Relaxed point defects in ScRh4In3 (I4/mmm)

Each is one defect in a periodic cell, named by the atoms that it adds and removes. Nearby atoms may have rearranged, and its site needn't be the most stable one. Unless it was free, the lattice is the bulk crystal's, which may come from another functional.

One In vacancy (In17Rh24Sc6), relaxed in LDA:
47
Lattice="6.6982 2.2327 6.2932 2.2327 -6.6982 -6.2932 2.2327 6.6982 -6.2932" pbc="T T T"
Sc 4.461 -0.001 -12.53
Rh 4.466 -2.257 -7.858
Rh 6.722 0.001 -7.861
Rh 4.469 2.26 -7.851
In 4.469 0.002 -6.385
Sc 2.241 -2.251 -6.285
Sc 6.695 -2.223 -6.305
Sc 6.717 2.225 -6.283
Sc 2.239 2.251 -6.288
In 4.467 4.464 -6.29
Rh 2.231 -4.486 -4.726
Rh 4.473 -2.23 -4.706
Rh 2.246 0 -4.706
Rh 6.701 -0.005 -4.702
Rh 4.48 2.229 -4.702
Rh 8.952 2.231 -4.724
Rh 2.231 4.486 -4.726
Rh 6.701 4.465 -4.696
Rh 4.447 6.7 -4.728
In 2.233 -2.245 -3.164
In 6.697 -2.23 -3.156
In 2.237 2.245 -3.164
In 6.708 2.237 -3.157
In 6.691 6.691 -3.162
In 4.395 -4.533 -3.138
In 4.47 0 -3.143
In 8.998 0.073 -3.133
In 9.003 4.391 -3.13
In 4.398 4.533 -3.14
Rh 6.69 -4.461 -1.601
Rh 4.468 -2.243 -1.591
Rh 8.927 -2.225 -1.6
Rh 2.23 -0.002 -1.591
Rh 6.706 -0.004 -1.585
Rh 4.473 2.242 -1.591
Rh 8.906 2.231 -1.553
Rh 6.699 4.465 -1.599
Rh 8.927 6.691 -1.601
In 6.696 -2.235 0.002
Sc 4.444 -0.001 0.008
In 2.231 2.233 -0.003
In 6.699 2.234 0.006
In 6.699 6.7 -0.005
Rh 6.687 -0.009 1.591
Rh 4.457 2.238 1.59
Rh 6.694 4.477 1.591
In 6.699 2.233 3.155
